Relaxed point defects in TiIrZn2 (Fm-3m)

Each is one defect in a periodic cell, named by the atoms that it adds and removes. Nearby atoms may have rearranged, and its site needn't be the most stable one. Unless it was free, the lattice is the bulk crystal's, which may come from another functional.

One Zn vacancy (Ir16Ti16Zn31), relaxed in r2SCAN:
63
Lattice="-6.0647 6.0647 -6.0647 6.0647 6.0647 -6.0647 6.0647 -6.0647 -6.0647" pbc="T T T"
Zn 4.681 4.681 -16.751
Ti 5.955 2.973 -15.052
Ti 2.973 5.955 -15.052
Zn 4.416 1.589 -13.513
Zn 1.589 4.416 -13.513
Zn 4.372 4.372 -13.469
Ir 6.201 3.119 -12.216
Ir 3.119 6.201 -12.216
Ti 5.955 5.955 -12.071
Ir 2.946 0.087 -12.043
Ir 0.087 2.946 -12.043
Ti 0.398 0.398 -11.732
Ti 2.635 2.635 -11.732
Zn 4.416 4.416 -10.686
Zn 4.799 1.516 -10.613
Zn 7.581 1.516 -10.613
Zn 10.363 1.516 -10.613
Zn 1.516 4.799 -10.613
Zn 1.516 7.581 -10.613
Zn 1.516 10.363 -10.613
Zn 4.416 -1.383 -10.54
Zn -1.383 4.416 -10.54
Ti 2.635 0.398 -9.495
Ti 0.398 2.635 -9.495
Ti 5.955 -2.923 -9.156
Ir 0.087 0.087 -9.184
Ir 2.946 2.946 -9.184
Ti -2.923 5.955 -9.156
Ir 5.978 5.978 -9.234
Ir 6.201 -0.086 -9.011
Ti 6.124 3.142 -8.987
Ir 8.96 3.119 -9.011
Ti 3.142 6.124 -8.987
Ir -0.086 6.201 -9.011
Ir 3.119 8.96 -9.011
Zn 4.372 -1.34 -7.757
Zn -1.34 4.372 -7.757
Zn 1.589 -1.383 -7.714
Zn 4.416 1.443 -7.714
Zn -1.383 1.589 -7.714
Zn 1.443 4.416 -7.714
Zn 7.581 1.516 -7.581
Zn 1.516 7.581 -7.581
Zn 4.681 -4.622 -7.448
Zn -4.622 4.681 -7.448
Zn 4.725 4.725 -7.405
Zn 1.516 1.516 -7.331
Ti 2.973 -2.923 -6.174
Ti 5.955 0.059 -6.174
Ir 5.978 2.896 -6.151
Ti -2.923 2.973 -6.174
Ti 0.059 5.955 -6.174
Ir 2.896 5.978 -6.151
Ti 3.142 3.142 -6.006
Ir 3.119 -0.086 -5.928
Ir -0.086 3.119 -5.928
Zn 1.516 -1.516 -4.549
Zn -1.516 1.516 -4.549
Zn 1.516 1.516 -4.549
Zn 4.549 1.516 -4.549
Zn 1.516 4.549 -4.549
Ir 3.119 3.119 -3.169
Zn 1.516 1.516 -1.766
